Relaxed structures: P-3m1 SrMg2Bi2(0001) on F-43m GaAs(111)A

3 cells of SrMg2Bi2(0001) on 4 of GaAs(111)A, with [01-10] along [10-1]; the film is strained by −3.8% and −3.8% in the plane and +2.6% along its normal. The learned potential PET-MAD placed the film on the substrate, for up to three pairs of terminations. DFT then relaxed up to 6 Å on each side of the interface, with the rest of the substrate held and the rest of the film rigid, and the same atoms of each slab alone.

The interface (28 As, 18 Bi, 28 Ga, 18 Mg and 9 Sr atoms), relaxed in r2SCAN+rVV10:
101
Lattice="7.9899 0 0 3.9949 6.9194 0 0 0 60.48" pbc="T T F"
Ga 7.988 0.003 7.464
As 3.997 2.302 8.329
As 5.909 5.815 8.743
As 10.079 5.814 8.75
As 7.989 2.205 8.754
Ga 3.997 0.145 9.411
Ga 2.13 3.381 9.406
Ga 5.86 3.387 9.411
Ga 4.004 6.919 9.972
As 5.996 3.461 11.939
As 9.984 3.462 11.936
As 7.991 6.913 11.938
As 3.994 6.918 12.275
Ga 1.998 1.153 12.828
Ga 5.992 1.153 12.828
Ga 3.995 4.613 12.828
Ga 7.99 4.613 12.828
As 1.998 1.153 15.274
As 5.992 1.153 15.274
As 3.995 4.613 15.274
As 7.99 4.613 15.274
Ga 3.995 2.307 16.09
Ga 7.99 2.307 16.09
Ga 5.992 5.766 16.09
Ga 9.987 5.766 16.09
As 3.995 2.307 18.536
As 7.99 2.307 18.536
As 5.992 5.766 18.536
As 9.987 5.766 18.536
Ga 0 0 19.352
Ga 3.995 0 19.352
Ga 1.998 3.46 19.352
Ga 5.992 3.46 19.352
As 0 0 21.798
As 3.995 0 21.798
As 1.998 3.46 21.798
As 5.992 3.46 21.798
Ga 1.998 1.153 22.613
Ga 5.992 1.153 22.613
Ga 3.995 4.613 22.613
Ga 7.99 4.613 22.613
As 2.019 1.068 25.055
As 6.053 1.22 25.055
As 3.915 4.639 25.053
As 8 4.612 25.062
Ga 3.992 2.312 25.76
Ga 8.103 2.321 25.908
Ga 5.959 5.657 25.906
Ga 9.926 5.859 25.91
As 8.245 2.165 28.346
As 3.983 2.312 28.265
As 5.753 5.601 28.348
As 9.997 6.061 28.349
Ga 7.731 6.848 28.947
Ga 6.19 3.257 28.962
Ga 10.047 3.736 28.972
Mg 0.01 0 29.968
Mg 3.985 2.318 31.018
Mg 7.975 4.627 31.015
Bi 2.559 0.023 31.718
Bi 6.69 2.223 31.709
Bi 10.698 4.698 31.718
Sr 5.284 0.011 33.84
Sr 9.327 2.339 33.841
Sr 5.332 4.591 33.836
Bi 7.98 0.006 35.896
Bi 3.985 2.313 35.896
Bi 7.98 4.619 35.896
Mg 2.653 0.006 36.926
Mg 6.648 2.312 36.926
Mg 10.643 4.619 36.926
Mg 7.978 0.004 38.872
Mg 3.983 2.31 38.872
Mg 7.978 4.617 38.872
Bi 2.653 0.005 39.901
Bi 6.648 2.311 39.901
Bi 10.642 4.618 39.901
Sr 5.316 0.005 41.973
Sr 9.311 2.312 41.973
Sr 5.316 4.618 41.973
Bi 7.98 0.006 44.044
Bi 3.985 2.313 44.044
Bi 7.98 4.619 44.044
Mg 2.653 0.006 45.074
Mg 6.648 2.312 45.074
Mg 10.643 4.619 45.074
Mg 7.978 0.004 47.02
Mg 3.983 2.31 47.02
Mg 7.978 4.617 47.02
Bi 2.653 0.005 48.049
Bi 6.648 2.311 48.049
Bi 10.642 4.618 48.049
Sr 5.318 0.006 50.136
Sr 9.313 2.313 50.136
Sr 5.318 4.619 50.136
Bi 7.977 0.006 52.311
Bi 3.982 2.312 52.311
Bi 7.977 4.619 52.311
Mg 2.648 0.008 53.045
Mg 6.643 2.314 53.045
Mg 10.638 4.621 53.045

The strained slab of P-3m1 SrMg2Bi2(0001) alone (18 Bi, 18 Mg and 9 Sr atoms), relaxed in r2SCAN+rVV10:
45
Lattice="7.9899 0 0 3.9949 6.9194 0 0 0 35.84" pbc="T T F"
Mg 7.974 0 6.845
Mg 3.979 2.308 6.846
Mg 7.974 4.613 6.846
Bi 6.644 2.306 7.584
Bi 10.637 4.612 7.582
Bi 6.644 6.919 7.582
Sr 9.309 2.305 9.761
Sr 5.313 4.613 9.76
Sr 9.31 6.919 9.761
Bi 7.976 0.004 11.847
Bi 3.981 2.31 11.847
Bi 7.976 4.617 11.847
Mg 2.649 0.004 12.877
Mg 6.644 2.31 12.877
Mg 10.639 4.617 12.877
Mg 7.974 0.001 14.823
Mg 3.979 2.308 14.823
Mg 7.974 4.614 14.823
Bi 2.649 0.002 15.852
Bi 6.644 2.309 15.852
Bi 10.638 4.615 15.852
Sr 5.312 0.003 17.924
Sr 9.307 2.309 17.924
Sr 5.312 4.616 17.924
Bi 7.976 0.004 19.995
Bi 3.981 2.31 19.995
Bi 7.976 4.617 19.995
Mg 2.649 0.004 21.025
Mg 6.644 2.31 21.025
Mg 10.639 4.617 21.025
Mg 7.974 0.001 22.971
Mg 3.979 2.308 22.971
Mg 7.974 4.614 22.971
Bi 2.649 0.002 24
Bi 6.644 2.309 24
Bi 10.638 4.615 24
Sr 5.314 0.004 26.087
Sr 9.309 2.311 26.087
Sr 5.314 4.617 26.087
Bi 7.973 0.004 28.262
Bi 3.978 2.31 28.262
Bi 7.973 4.617 28.262
Mg 2.644 0.005 28.995
Mg 6.639 2.312 28.995
Mg 10.634 4.618 28.995

The interface (28 As, 18 Bi, 28 Ga, 18 Mg and 9 Sr atoms), relaxed in r2SCAN+rVV10:
101
Lattice="7.9899 0 0 3.9949 6.9194 0 0 0 60.48" pbc="T T F"
As 4.051 2.331 7.409
As 7.944 2.33 7.411
As 5.997 5.704 7.406
Ga 0.418 0.232 8.508
Ga 3.59 0.231 8.505
Ga 2.004 2.982 8.505
Ga 5.997 3.459 8.486
As 5.994 3.458 10.94
As 9.989 3.481 10.914
As 8.008 6.909 10.918
As 11.969 6.908 10.917
Ga 1.998 1.155 11.742
Ga 5.993 1.17 11.738
Ga 4.011 4.605 11.739
Ga 7.975 4.605 11.738
As 1.998 1.153 14.196
As 5.992 1.153 14.196
As 3.995 4.613 14.196
As 7.99 4.613 14.196
Ga 3.995 2.307 15.011
Ga 7.99 2.307 15.011
Ga 5.992 5.766 15.011
Ga 9.987 5.766 15.011
As 3.995 2.307 17.458
As 7.99 2.307 17.458
As 5.992 5.766 17.458
As 9.987 5.766 17.458
Ga 0 0 18.273
Ga 3.995 0 18.273
Ga 1.998 3.46 18.273
Ga 5.992 3.46 18.273
As 0 0 20.72
As 3.995 0 20.72
As 1.998 3.46 20.72
As 5.992 3.46 20.72
Ga 1.998 1.153 21.535
Ga 5.992 1.153 21.535
Ga 3.995 4.613 21.535
Ga 7.99 4.613 21.535
As 1.998 1.153 23.981
As 5.992 1.153 23.981
As 3.995 4.613 23.981
As 7.99 4.613 23.981
Ga 3.983 2.317 24.797
Ga 8.011 2.311 24.766
Ga 5.99 5.761 24.815
Ga 9.995 5.768 24.794
As 4.055 2.309 27.24
As 8.023 2.356 27.194
As 6.062 5.662 27.26
As 10.034 5.837 27.289
Ga 0.165 0.059 27.974
Ga 2.054 3.487 27.998
Ga 3.954 0.013 28.168
Ga 6.034 3.383 28.292
Mg 9.683 6.445 30.214
As 8.246 0.625 30.444
Mg 2.906 1.001 30.435
Mg 6.426 2.773 30.794
Bi 9.813 3.671 31.097
Bi 4.637 5.156 31.716
Bi 4.831 0.998 32.523
Sr 7.646 0.752 34.014
Sr 7.523 5.435 34.073
Sr 3.491 3.24 34.283
Bi 2.204 0.877 36.202
Bi 6.199 3.183 36.202
Bi 10.194 5.49 36.202
Mg 4.867 0.877 37.232
Mg 8.862 3.183 37.232
Mg 4.867 5.49 37.232
Mg 2.203 0.874 39.178
Mg 6.198 3.181 39.178
Mg 10.193 5.487 39.178
Bi 4.867 0.876 40.207
Bi 8.862 3.182 40.207
Bi 4.867 5.488 40.207
Sr 7.531 0.876 42.279
Sr 3.536 3.182 42.279
Sr 7.531 5.489 42.279
Bi 2.204 0.877 44.35
Bi 6.199 3.183 44.35
Bi 10.194 5.49 44.35
Mg 4.867 0.877 45.38
Mg 8.862 3.183 45.38
Mg 4.867 5.49 45.38
Mg 2.203 0.874 47.326
Mg 6.198 3.181 47.326
Mg 10.193 5.487 47.326
Bi 4.867 0.876 48.355
Bi 8.862 3.182 48.355
Bi 4.867 5.488 48.355
Sr 7.533 0.877 50.441
Sr 3.538 3.184 50.441
Sr 7.533 5.49 50.441
Bi 2.201 0.877 52.617
Bi 6.196 3.183 52.617
Bi 10.191 5.49 52.617
Mg 4.862 0.878 53.35
Mg 8.857 3.185 53.35
Mg 4.862 5.491 53.35
